Relaxed structures: Pnma TiSi(110) on P-421c Pd4S(001)

2 cells of TiSi(110) on 3 of Pd4S(001), with [001] along [100]; the film is strained by +3.5% and +3.0% in the plane and −1.2% along its normal. The learned potential PET-MAD placed the film on the substrate, for up to three pairs of terminations. DFT then relaxed up to 6 Å on each side of the interface, with the rest of the substrate held and the rest of the film rigid, and the same atoms of each slab alone.

The interface (60 Pd, 15 S, 32 Si and 32 Ti atoms), relaxed in r2SCAN+rVV10:
139
Lattice="5.1356 0 0 0 15.4069 0 0 0 40.32" pbc="T T F"
S 2.581 2.565 7.183
S 2.581 7.701 7.183
S 2.581 12.836 7.183
Pd 3.725 0.751 8.008
Pd 1.427 4.378 7.999
Pd 3.725 5.886 8.008
Pd 1.427 9.513 7.999
Pd 3.725 11.022 8.008
Pd 1.427 14.649 7.999
Pd 1.153 1.764 8.841
Pd 4.003 3.361 8.846
Pd 1.153 6.899 8.841
Pd 4.003 8.497 8.846
Pd 1.153 12.035 8.841
Pd 4.003 13.632 8.846
S 0.001 0.001 9.883
S 0.001 5.137 9.883
S 0.001 10.272 9.883
Pd 3.299 1.227 10.717
Pd 1.836 3.902 10.711
Pd 3.299 6.362 10.717
Pd 1.836 9.037 10.711
Pd 3.299 11.498 10.717
Pd 1.836 14.173 10.711
Pd 0.748 1.368 11.731
Pd 4.386 3.766 11.733
Pd 0.748 6.503 11.731
Pd 4.386 8.902 11.733
Pd 0.748 11.639 11.731
Pd 4.386 14.037 11.733
S 2.568 2.568 12.602
S 2.568 7.703 12.602
S 2.568 12.839 12.602
Pd 3.76 0.757 13.484
Pd 1.376 4.378 13.484
Pd 3.76 5.893 13.484
Pd 1.376 9.514 13.484
Pd 3.76 11.029 13.484
Pd 1.376 14.649 13.484
Pd 1.192 1.81 14.519
Pd 3.944 3.325 14.519
Pd 1.192 6.946 14.519
Pd 3.944 8.461 14.519
Pd 1.192 12.082 14.519
Pd 3.944 13.596 14.519
S 0.01 15.388 15.313
S 5.103 5.176 15.376
S 5.025 10.373 15.378
Pd 1.776 3.897 16.197
Pd 1.76 9.214 16.183
Pd 3.386 1.172 16.28
Pd 3.309 11.624 16.341
Pd 3.31 6.281 16.44
Pd 1.763 14.386 16.397
Pd 4.414 3.634 17.185
Pd 0.689 6.585 17.318
Pd 4.354 9.049 17.272
Pd 0.722 11.988 17.257
Pd 4.368 14.297 17.662
Pd 0.647 1.292 17.799
S 2.45 7.873 17.942
S 2.554 2.49 17.962
S 2.49 13.098 18.239
Pd 2.137 4.572 18.84
Pd 1.321 9.945 18.864
Pd 3.87 11.326 19.047
Pd 4.727 5.011 19.33
Pd 3.315 1.032 19.638
Pd 3.463 8.733 19.898
Pd 0.776 15.038 20.062
Pd 0.747 7.446 20.231
Pd 3.254 13.749 20.425
Pd 0.579 2.426 20.455
Pd 0.804 12.337 20.677
Pd 3.028 6.224 20.82
Si 0.201 10.038 20.821
Si 1.069 4.738 21.006
Ti 3.33 3.34 21.286
Ti 2.993 10.996 21.418
Si 1.954 1.059 21.867
Ti 4.426 0.37 21.95
Si 1.845 8.723 22.099
Ti 4.335 8.082 22.224
Si 4.499 13.198 22.372
Si 4.453 5.511 22.516
Ti 1.877 14.017 22.848
Ti 1.746 6.261 23.079
Ti 0.592 3.335 23.304
Ti 0.553 10.969 23.309
Si 3.047 4.063 23.777
Si 3.046 11.85 23.777
Si 0.593 0.828 24.027
Si 0.529 8.529 24.187
Ti 3.197 1.552 24.374
Ti 3.146 9.3 24.47
Ti 4.478 14.034 24.869
Ti 4.445 6.306 24.972
Si 2.003 14.799 25.314
Si 2.005 7.101 25.397
Si 4.553 3.752 25.602
Si 4.56 11.482 25.598
Ti 1.876 4.543 26.025
Ti 1.889 12.27 26.025
Ti 0.606 1.598 26.504
Ti 0.606 9.302 26.504
Si 3.08 2.371 26.902
Si 3.08 10.074 26.902
Si 0.513 6.751 27.19
Si 0.513 14.455 27.19
Ti 3.177 7.525 27.587
Ti 3.177 15.228 27.587
Ti 4.458 4.581 28.051
Ti 4.458 12.285 28.051
Si 2.001 5.361 28.457
Si 2.001 13.064 28.457
Si 4.586 2.056 28.725
Si 4.586 9.76 28.725
Ti 1.908 2.851 29.174
Ti 1.908 10.555 29.174
Ti 0.619 7.572 29.618
Ti 0.619 15.275 29.618
Si 3.124 0.644 29.972
Si 3.124 8.348 29.972
Si 0.506 5.016 30.303
Si 0.506 12.72 30.303
Ti 3.171 5.827 30.698
Ti 3.171 13.53 30.698
Ti 4.412 2.88 31.093
Ti 4.412 10.583 31.093
Si 1.878 3.656 31.751
Si 1.878 11.36 31.751
Si 4.481 0.462 32.01
Si 4.481 8.165 32.01
Ti 1.866 1.059 32.064
Ti 1.866 8.762 32.064
Ti 0.621 6.018 32.574
Ti 0.621 13.721 32.574
Si 3.144 6.624 33.175
Si 3.144 14.327 33.175

The strained slab of Pnma TiSi(110) alone (32 Si and 32 Ti atoms), relaxed in r2SCAN+rVV10:
64
Lattice="5.1356 0 0 0 15.4069 0 0 0 25.6" pbc="T T F"
Si 0.556 2.586 6.655
Si 0.556 10.29 6.654
Ti 3.209 3.223 7.253
Ti 3.209 10.926 7.253
Ti 4.416 0.461 7.754
Si 1.915 1.06 7.803
Ti 4.417 8.164 7.754
Si 1.915 8.763 7.803
Si 4.461 5.579 8.089
Si 4.46 13.283 8.089
Ti 1.861 6.359 8.73
Ti 1.861 14.063 8.73
Ti 0.607 3.411 9.114
Ti 0.606 11.114 9.114
Si 3.071 4.213 9.531
Si 3.071 11.916 9.531
Si 0.554 0.873 9.852
Si 0.555 8.576 9.852
Ti 3.196 1.648 10.199
Ti 3.196 9.352 10.199
Ti 4.462 6.375 10.67
Ti 4.461 14.078 10.671
Si 2.003 7.171 11.118
Si 2.003 14.874 11.118
Si 4.557 3.849 11.372
Si 4.557 11.552 11.372
Ti 1.884 4.63 11.78
Ti 1.884 12.334 11.78
Ti 0.6 1.672 12.26
Ti 0.6 9.376 12.26
Si 3.074 2.445 12.657
Si 3.074 10.149 12.657
Si 0.507 6.825 12.945
Si 0.507 14.529 12.945
Ti 3.171 7.599 13.343
Ti 3.171 15.302 13.343
Ti 4.451 4.655 13.807
Ti 4.451 12.359 13.807
Si 1.995 5.435 14.213
Si 1.995 13.138 14.213
Si 4.58 2.13 14.48
Si 4.58 9.834 14.48
Ti 1.902 2.925 14.93
Ti 1.902 10.629 14.93
Ti 0.613 7.646 15.374
Ti 0.613 15.35 15.374
Si 3.117 0.718 15.728
Si 3.117 8.422 15.728
Si 0.499 5.09 16.059
Si 0.499 12.794 16.059
Ti 3.164 5.901 16.454
Ti 3.164 13.604 16.454
Ti 4.406 2.954 16.848
Ti 4.406 10.657 16.848
Si 1.872 3.73 17.506
Si 1.872 11.434 17.506
Si 4.475 0.536 17.765
Ti 1.86 1.133 17.819
Si 4.475 8.239 17.765
Ti 1.86 8.837 17.819
Ti 0.615 6.092 18.33
Ti 0.615 13.796 18.33
Si 3.138 6.698 18.93
Si 3.138 14.401 18.93

The interface (60 Pd, 15 S, 32 Si and 32 Ti atoms), relaxed in r2SCAN+rVV10:
139
Lattice="5.1356 0 0 0 15.4069 0 0 0 40.32" pbc="T T F"
S 2.581 2.565 7.445
S 2.581 7.701 7.445
S 2.581 12.836 7.445
Pd 3.725 0.751 8.271
Pd 1.427 4.378 8.261
Pd 3.725 5.886 8.271
Pd 1.427 9.513 8.261
Pd 3.725 11.022 8.271
Pd 1.427 14.649 8.261
Pd 1.153 1.764 9.103
Pd 4.003 3.361 9.109
Pd 1.153 6.899 9.103
Pd 4.003 8.497 9.109
Pd 1.153 12.035 9.103
Pd 4.003 13.632 9.109
S 0.001 0.001 10.146
S 0.001 5.137 10.146
S 0.001 10.272 10.146
Pd 3.299 1.227 10.979
Pd 1.836 3.902 10.973
Pd 3.299 6.362 10.979
Pd 1.836 9.037 10.973
Pd 3.299 11.498 10.979
Pd 1.836 14.173 10.973
Pd 0.748 1.368 11.993
Pd 4.386 3.766 11.996
Pd 0.748 6.503 11.993
Pd 4.386 8.902 11.996
Pd 0.748 11.639 11.993
Pd 4.386 14.037 11.996
S 2.568 2.568 12.864
S 2.568 7.703 12.864
S 2.568 12.839 12.864
Pd 3.76 0.757 13.746
Pd 1.376 4.378 13.746
Pd 3.76 5.893 13.746
Pd 1.376 9.514 13.746
Pd 3.76 11.029 13.746
Pd 1.376 14.649 13.746
Pd 1.192 1.81 14.782
Pd 3.944 3.325 14.782
Pd 1.192 6.946 14.782
Pd 3.944 8.461 14.782
Pd 1.192 12.082 14.782
Pd 3.944 13.596 14.782
S 5.106 5.165 15.617
S 5.054 10.34 15.646
S 0.044 15.376 15.594
Pd 3.339 1.119 16.487
Pd 1.849 3.982 16.486
Pd 1.75 9.145 16.518
Pd 3.264 11.518 16.529
Pd 1.799 14.088 16.589
Pd 3.342 6.334 16.653
Pd 4.347 9.008 17.5
Pd 0.689 11.596 17.526
Pd 0.74 1.252 17.565
Pd 4.556 3.73 17.597
Pd 0.719 6.446 17.638
Pd 4.461 14.106 17.683
S 2.64 2.595 18.134
S 2.444 7.791 18.28
S 2.46 14.323 18.779
Pd 2.892 12.073 19.161
Pd 2.756 4.861 19.378
Pd 3.794 1.067 19.592
Pd 4.215 7.287 19.753
Pd 0.379 9.986 19.767
Pd 0.316 12.815 19.925
Pd 1.247 2.52 20.03
Pd 0.191 5.002 19.959
Pd 2.895 9.587 19.977
Pd 1.044 15.308 20.448
Pd 1.628 7.275 20.746
Ti 4.129 3.33 21.298
Pd 3.239 13.808 21.258
Ti 4.227 11.186 21.502
Si 1.724 11.826 21.475
Si 1.786 4.404 21.583
Si 4.417 8.544 21.721
Si 4.426 0.792 21.836
Ti 1.716 1.693 22.425
Ti 1.702 9.404 22.397
Ti 0.31 6.3 22.823
Ti 0.459 14.017 22.855
Si 2.855 7.072 22.978
Si 2.906 14.919 23.246
Si 0.308 3.807 23.466
Si 0.403 11.547 23.557
Ti 2.95 4.595 23.878
Ti 3.008 12.312 23.891
Ti 4.279 1.62 24.308
Ti 4.284 9.328 24.26
Si 1.792 2.437 24.801
Si 1.84 10.113 24.791
Si 4.291 6.813 25.014
Si 4.382 14.497 25.056
Ti 1.667 7.562 25.381
Ti 1.687 15.289 25.452
Ti 0.388 4.627 25.91
Ti 0.431 12.317 25.964
Si 2.863 5.403 26.307
Si 2.89 13.099 26.314
Si 0.3 2.079 26.617
Si 0.303 9.765 26.593
Ti 2.971 2.872 27.003
Ti 2.971 10.575 27.003
Ti 4.265 7.583 27.486
Ti 4.265 15.287 27.486
Si 1.794 0.653 27.883
Si 1.794 8.357 27.883
Si 4.355 5.067 28.165
Si 4.355 12.771 28.165
Ti 1.685 5.83 28.535
Ti 1.685 13.533 28.535
Ti 0.408 2.897 29.059
Ti 0.408 10.601 29.059
Si 2.904 3.663 29.45
Si 2.904 11.367 29.45
Si 0.283 0.362 29.677
Si 0.283 8.065 29.677
Ti 2.972 1.155 30.115
Ti 2.972 8.858 30.115
Ti 4.26 5.89 30.594
Ti 4.26 13.594 30.594
Si 1.764 6.655 30.93
Si 1.764 14.358 30.93
Si 4.325 3.407 31.46
Si 4.325 11.111 31.46
Ti 1.695 4.155 31.62
Ti 1.695 11.859 31.62
Ti 0.429 1.15 32.032
Ti 0.429 8.853 32.032
Si 2.881 1.948 32.652
Si 2.881 9.651 32.652
Si 0.53 6.337 32.92
Ti 3.091 7.168 32.934
Si 0.53 14.041 32.92
Ti 3.091 14.871 32.934

The strained slab of Pnma TiSi(110) alone (32 Si and 32 Ti atoms), relaxed in r2SCAN+rVV10:
64
Lattice="5.1356 0 0 0 15.4069 0 0 0 25.6" pbc="T T F"
Ti 4.149 3.31 7.101
Si 1.578 4.167 7.108
Ti 4.15 11.013 7.101
Si 1.578 11.87 7.108
Si 4.385 0.848 7.377
Si 4.385 8.551 7.377
Ti 1.686 1.664 7.99
Ti 1.685 9.367 7.99
Ti 0.433 6.34 8.402
Ti 0.433 14.043 8.402
Si 2.929 7.104 8.57
Si 2.929 14.808 8.57
Si 0.359 3.843 9.101
Si 0.359 11.546 9.101
Ti 3.004 4.609 9.406
Ti 3.004 12.312 9.405
Ti 4.274 1.656 9.927
Ti 4.274 9.359 9.927
Si 1.812 2.433 10.364
Si 1.813 10.136 10.364
Si 4.344 6.834 10.578
Si 4.344 14.538 10.578
Ti 1.692 7.593 10.98
Ti 1.693 15.297 10.98
Ti 0.426 4.658 11.494
Ti 0.426 12.361 11.494
Si 2.895 5.425 11.854
Si 2.896 13.129 11.854
Si 0.323 2.109 12.183
Si 0.323 9.813 12.183
Ti 2.993 2.906 12.557
Ti 2.993 10.609 12.557
Ti 4.287 7.618 13.039
Ti 4.287 15.321 13.039
Si 1.816 0.688 13.437
Si 1.816 8.391 13.437
Si 4.377 5.101 13.719
Si 4.377 12.805 13.719
Ti 1.707 5.864 14.088
Ti 1.707 13.567 14.088
Ti 0.429 2.932 14.613
Ti 0.429 10.635 14.613
Si 2.925 3.698 15.004
Si 2.925 11.401 15.004
Si 0.304 0.396 15.231
Si 0.304 8.1 15.231
Ti 2.994 1.189 15.668
Ti 2.994 8.892 15.668
Ti 4.282 5.925 16.148
Ti 4.282 13.628 16.148
Si 1.785 6.689 16.484
Si 1.785 14.392 16.484
Si 4.346 3.442 17.014
Si 4.346 11.145 17.014
Ti 1.716 4.19 17.174
Ti 1.716 11.893 17.174
Ti 0.45 1.184 17.586
Ti 0.45 8.888 17.586
Si 2.903 1.982 18.206
Si 2.903 9.686 18.206
Si 0.551 6.372 18.474
Ti 3.112 7.202 18.487
Si 0.551 14.075 18.474
Ti 3.112 14.905 18.487

The interface (60 Pd, 15 S, 32 Si and 32 Ti atoms), relaxed in r2SCAN+rVV10:
139
Lattice="5.1356 0 0 0 15.4069 0 0 0 38.4" pbc="T T F"
Pd 1.194 1.847 6.505
Pd 3.968 3.285 6.516
Pd 1.194 6.983 6.505
Pd 3.968 8.421 6.516
Pd 1.194 12.119 6.505
Pd 3.968 13.556 6.516
S 0.015 0 7.124
S 0.015 5.135 7.124
S 0.015 10.271 7.124
Pd 3.381 1.124 8.043
Pd 3.381 6.26 8.043
Pd 3.381 11.396 8.043
Pd 1.77 3.993 8.055
Pd 1.77 9.129 8.055
Pd 1.77 14.265 8.055
Pd 0.793 1.371 9.149
Pd 0.793 6.507 9.149
Pd 0.793 11.643 9.149
Pd 4.358 3.753 9.159
Pd 4.358 8.888 9.159
Pd 4.358 14.024 9.159
S 2.569 2.567 10.023
S 2.569 7.703 10.023
S 2.569 12.838 10.023
Pd 3.763 0.766 10.889
Pd 1.383 4.374 10.892
Pd 3.763 5.902 10.889
Pd 1.383 9.509 10.892
Pd 3.763 11.037 10.889
Pd 1.383 14.645 10.892
Pd 1.192 1.81 11.922
Pd 3.944 3.325 11.922
Pd 1.192 6.946 11.922
Pd 3.944 8.461 11.922
Pd 1.192 12.082 11.922
Pd 3.944 13.596 11.922
S 0 0 12.804
S 0 5.136 12.804
S 0 10.271 12.804
Pd 3.325 1.192 13.686
Pd 1.81 3.944 13.686
Pd 3.325 6.328 13.686
Pd 1.81 9.079 13.686
Pd 3.325 11.463 13.686
Pd 1.81 14.215 13.686
Pd 0.742 1.312 14.697
Pd 4.369 3.699 14.713
Pd 0.776 6.539 14.711
Pd 4.409 8.984 14.731
Pd 0.731 11.624 14.747
Pd 4.403 14.053 14.772
S 2.472 12.935 15.447
S 2.653 7.682 15.54
S 2.651 2.358 15.658
Pd 1.514 4.261 16.394
Pd 3.842 5.875 16.431
Pd 1.698 9.63 16.491
Pd 3.749 0.564 16.666
Pd 3.885 11.786 16.723
Pd 1.089 13.89 16.989
Pd 1.22 1.508 17.396
Pd 4.127 8.522 17.406
Pd 4.161 3.178 17.485
Pd 1.302 7.028 17.476
S 0.088 10.429 17.901
S 0.202 5.08 18.153
S 0.057 15.224 18.56
Pd 3.295 13.908 18.701
Pd 1.905 11.596 18.802
Pd 2.008 3.647 19.091
Pd 3.396 6.473 19.081
Pd 2.319 8.968 19.42
Pd 2.983 1.15 19.457
Pd 4.808 10.549 20.229
Ti 0.713 13.498 20.177
Pd 4.814 2.98 20.3
Ti 0.703 5.7 20.378
Si 3.355 12.437 20.527
Si 1 0.603 20.735
Si 3.3 4.801 20.674
Si 0.697 8.172 20.838
Ti 3.354 14.96 21.4
Ti 3.237 7.415 21.47
Ti 2.102 2.682 21.849
Ti 2.055 10.329 21.851
Si 4.552 1.748 22.208
Si 4.509 9.507 22.288
Si 1.946 12.864 22.419
Si 1.937 5.192 22.556
Ti 4.61 4.39 22.922
Ti 4.611 12.091 22.851
Ti 0.797 15.066 23.271
Ti 0.773 7.381 23.374
Si 3.44 6.568 23.822
Si 3.443 14.244 23.787
Si 0.875 2.184 24.048
Si 0.858 9.912 24.074
Ti 3.336 1.403 24.445
Ti 3.291 9.129 24.474
Ti 2.037 12.092 24.918
Ti 2.061 4.367 24.962
Si 4.524 3.585 25.329
Si 4.505 11.318 25.316
Si 1.94 6.914 25.643
Si 1.941 14.626 25.607
Ti 4.61 6.122 26.02
Ti 4.61 13.826 26.02
Ti 0.768 1.411 26.502
Ti 0.768 9.114 26.502
Si 3.433 0.637 26.9
Si 3.433 8.341 26.9
Si 0.858 3.927 27.182
Si 0.858 11.63 27.182
Ti 3.324 3.165 27.551
Ti 3.324 10.868 27.551
Ti 2.046 6.097 28.076
Ti 2.046 13.8 28.076
Si 4.542 5.331 28.466
Si 4.542 13.034 28.466
Si 1.921 0.929 28.694
Si 1.921 8.632 28.694
Ti 4.61 0.136 29.131
Ti 4.61 7.839 29.131
Ti 0.763 3.104 29.611
Ti 0.763 10.807 29.611
Si 3.402 2.339 29.947
Si 3.402 10.043 29.947
Si 0.828 5.587 30.477
Si 0.828 13.29 30.477
Ti 3.333 4.839 30.637
Ti 3.333 12.542 30.637
Ti 2.067 0.141 31.049
Ti 2.067 7.844 31.049
Si 4.52 7.046 31.668
Si 4.52 14.75 31.668
Si 2.168 2.657 31.936
Si 2.168 10.36 31.936
Ti 4.729 1.827 31.95
Ti 4.729 9.53 31.95
